Relaxed surfaces of GdYO2H2 (Pmc21)

Miller indices refer to the conventional cell with roughly a = 3.8 Å, b = 5.4 Å, c = 7.6 Å. A slab's termination, or an adsorbate's site, needn't be the most stable one. Unless it was free, the lattice is the bulk crystal's, which may come from another functional.

A (110) slab (8 Gd, 16 H, 16 O and 8 Y atoms), relaxed in r2SCAN:
48
Lattice="6.5646 0 0 0 7.5765 0 0 0 26.2846" pbc="T T F"
H 3.305 0.87 7.504
H 6.551 2.903 7.504
O 3.26 4.832 7.92
O 6.478 6.536 7.928
Y 5.634 0.905 8.531
Gd 2.359 2.871 8.486
Y 5.346 4.765 8.588
Gd 2.047 6.591 8.569
O 1.136 1.127 9.309
O 4.458 2.661 9.278
H 0.999 4.489 9.321
H 4.265 6.907 9.352
H 2.275 3.053 10.738
H 5.548 0.753 10.772
O 5.431 4.884 10.83
O 2.096 6.482 10.85
Y 1.217 0.94 11.518
Gd 4.506 2.836 11.517
Y 0.957 4.744 11.666
Gd 4.226 6.611 11.676
O 0.084 2.707 12.312
O 3.304 1.087 12.354
H 3.224 4.562 12.394
H 6.498 6.805 12.399
H 1.142 0.773 13.891
H 4.432 3.016 13.886
O 1.062 4.875 13.931
O 4.282 6.495 13.973
Y 3.408 0.955 14.619
Gd 0.14 2.822 14.609
Y 3.149 4.728 14.766
Gd 6.425 6.624 14.767
O 2.27 2.694 15.435
O 5.5 1.096 15.454
H 5.382 4.541 15.512
H 2.091 6.842 15.546
H 0.101 3.119 16.932
H 3.367 0.7 16.964
O 3.23 4.916 16.975
O 6.473 6.449 17.006
Y 5.585 0.976 17.697
Gd 2.319 2.803 17.715
Y 5.297 4.693 17.754
Gd 2.007 6.659 17.799
O 1.106 1.044 18.365
O 4.452 2.748 18.356
H 1.061 4.658 18.78
H 4.379 6.692 18.781

A (012) slab (16 Gd, 32 H, 32 O and 16 Y atoms), relaxed in r2SCAN with the first 48 atoms held:
96
Lattice="7.5766 0 0 0 13.1293 0 0 0 26.4956" pbc="T T F"
H 0 1.497 10.837
H 3.788 1.497 10.837
O 1.894 11.479 10.784
O 5.682 11.479 10.784
O 0 8.301 11.045
O 3.788 8.301 11.045
H 1.894 4.968 11.127
H 5.682 4.968 11.127
Y 1.894 7.227 11.638
Y 5.682 7.227 11.638
Gd 0 10.508 11.618
Gd 3.788 10.508 11.618
Y 1.894 0.428 11.804
Y 5.682 0.428 11.804
Gd 0 3.692 11.796
Gd 3.788 3.692 11.796
H 0 5.959 12.322
H 3.788 5.959 12.322
O 1.894 2.581 12.432
O 5.682 2.581 12.432
H 1.894 9.451 12.597
H 5.682 9.451 12.597
O 0 12.639 12.618
O 3.788 12.639 12.618
O 1.894 7.1 13.878
O 5.682 7.1 13.878
H 0 10.247 13.93
H 3.788 10.247 13.93
O 0 3.923 14.139
O 3.788 3.923 14.139
H 1.894 0.59 14.22
H 5.682 0.59 14.22
Y 1.894 2.849 14.732
Y 5.682 2.849 14.732
Gd 0 6.129 14.712
Gd 3.788 6.129 14.712
Y 1.894 9.179 14.898
Y 5.682 9.179 14.898
Gd 0 12.443 14.889
Gd 3.788 12.443 14.889
H 0 1.58 15.416
H 3.788 1.58 15.416
O 1.894 11.332 15.526
O 5.682 11.332 15.526
H 1.894 5.073 15.691
H 5.682 5.073 15.691
O 0 8.261 15.712
O 3.788 8.261 15.712
H 0 5.956 7.672
H 3.788 5.956 7.672
O 1.894 2.738 7.822
O 5.682 2.738 7.822
H 1.894 9.378 7.83
H 5.682 9.378 7.83
O 0 12.639 8.014
O 3.788 12.639 8.014
Gd 0 1.766 8.508
Gd 3.788 1.766 8.508
Y 1.894 11.691 8.601
Y 5.682 11.691 8.601
Y 1.894 4.76 8.725
Y 5.682 4.76 8.725
Gd 0 8.073 8.771
Gd 3.788 8.073 8.771
H 0 10.284 9.286
H 3.788 10.284 9.286
O 1.894 7.018 9.358
O 5.682 7.018 9.358
H 1.894 0.656 9.542
H 5.682 0.656 9.542
O 0 3.942 9.556
O 3.788 3.942 9.556
O 1.894 2.661 16.945
O 5.682 2.661 16.945
H 0 5.913 16.967
H 3.788 5.913 16.967
O 0 12.626 17.195
O 3.788 12.626 17.195
H 1.894 9.398 17.26
H 5.682 9.398 17.26
Y 1.894 11.601 17.749
Y 5.682 11.601 17.749
Gd 0 1.798 17.816
Gd 3.788 1.798 17.816
Gd 0 8.005 17.94
Gd 3.788 8.005 17.94
Y 1.894 4.794 17.984
Y 5.682 4.794 17.984
O 1.894 6.992 18.512
O 5.682 6.992 18.512
O 0 3.881 18.675
O 3.788 3.881 18.675
H 0 10.354 18.72
H 3.788 10.354 18.72
H 1.894 0.562 18.845
H 5.682 0.562 18.845

A (013) slab (20 Gd, 40 H, 40 O and 20 Y atoms), relaxed in r2SCAN with the first 48 atoms held:
120
Lattice="7.5766 0 0 -3.7883 17.7791 0 0 0 27.637" pbc="T T F"
O 1.894 1.476 11.735
O 5.682 1.476 11.735
O -1.894 10.524 11.66
O 1.894 10.524 11.66
Y 1.894 6.189 11.761
Y 5.682 6.189 11.761
H 0 4.82 12.214
H 3.788 4.82 12.214
Gd 0 9.423 12.313
Gd 3.788 9.423 12.313
H 0 13.614 12.259
H 3.788 13.614 12.259
Y -1.894 12.394 13.026
Y 1.894 12.394 13.026
H 1.894 8.212 13.093
H 5.682 8.212 13.093
H -1.894 16.982 13.149
H 1.894 16.982 13.149
O 0 2.499 13.648
O 3.788 2.499 13.648
Gd 0 15.609 13.586
Gd 3.788 15.609 13.586
O 0 11.348 13.668
O 3.788 11.348 13.668
O 1.894 5.674 13.945
O 5.682 5.674 13.945
Y 1.894 1.338 14.046
Y 5.682 1.338 14.046
O -1.894 14.405 14.019
O 1.894 14.405 14.019
H 0 8.764 14.544
H 3.788 8.764 14.544
H 0 17.749 14.499
H 3.788 17.749 14.499
Gd 0 4.573 14.597
Gd 3.788 4.573 14.597
Y 1.894 7.544 15.311
Y 5.682 7.544 15.311
H 1.894 3.362 15.378
H 5.682 3.362 15.378
H -1.894 12.132 15.434
H 1.894 12.132 15.434
Gd 0 10.759 15.871
Gd 3.788 10.759 15.871
O 0 15.428 15.933
O 3.788 15.428 15.933
O 0 6.498 15.952
O 3.788 6.498 15.952
H 0 5.732 7.591
H 3.788 5.732 7.591
H -1.894 8.99 8.378
H 1.894 8.99 8.378
Y 1.894 4.438 8.629
Y 5.682 4.438 8.629
O 0 3.489 9.091
O 3.788 3.489 9.091
Gd 0 7.608 9.071
Gd 3.788 7.608 9.071
O 0 12.143 9.108
O 3.788 12.143 9.108
O 1.894 6.436 9.469
O 5.682 6.436 9.469
Y -1.894 11.146 9.549
Y 1.894 11.146 9.549
O -1.894 15.333 9.483
O 1.894 15.333 9.483
H 0 0.606 9.941
H 3.788 0.606 9.941
H 0 9.64 9.975
H 3.788 9.64 9.975
Gd 0 14.288 10.006
Gd 3.788 14.288 10.006
H 1.894 4.116 10.813
H 5.682 4.116 10.813
H -1.894 12.994 10.831
H 1.894 12.994 10.831
Y -1.894 17.158 10.768
Y 1.894 17.158 10.768
Gd 0 2.583 11.224
Gd 3.788 2.583 11.224
O 0 7.361 11.3
O 3.788 7.361 11.3
O 0 16.178 11.425
O 3.788 16.178 11.425
O 1.894 0.832 16.188
O 5.682 0.832 16.188
O -1.894 9.543 16.343
O 1.894 9.543 16.343
Y -1.894 14.359 16.409
Y 1.894 14.359 16.409
H 0 3.985 16.786
H 3.788 3.985 16.786
H 0 12.838 16.83
H 3.788 12.838 16.83
Gd 0 17.582 16.881
Gd 3.788 17.582 16.881
Y 1.894 2.685 17.593
Y 5.682 2.685 17.593
H 1.894 7.32 17.676
H 5.682 7.32 17.676
H -1.894 16.338 17.675
H 1.894 16.338 17.675
O 0 1.698 18.131
O 3.788 1.698 18.131
Gd 0 5.826 18.101
Gd 3.788 5.826 18.101
O 0 10.489 18.183
O 3.788 10.489 18.183
O 1.894 4.766 18.515
O 5.682 4.766 18.515
Y -1.894 9.347 18.546
Y 1.894 9.347 18.546
O -1.894 13.493 18.515
O 1.894 13.493 18.515
Gd 0 12.519 19.033
Gd 3.788 12.519 19.033
H 0 8.018 19.282
H 3.788 8.018 19.282
H -1.894 11.178 20.028
H 1.894 11.178 20.028
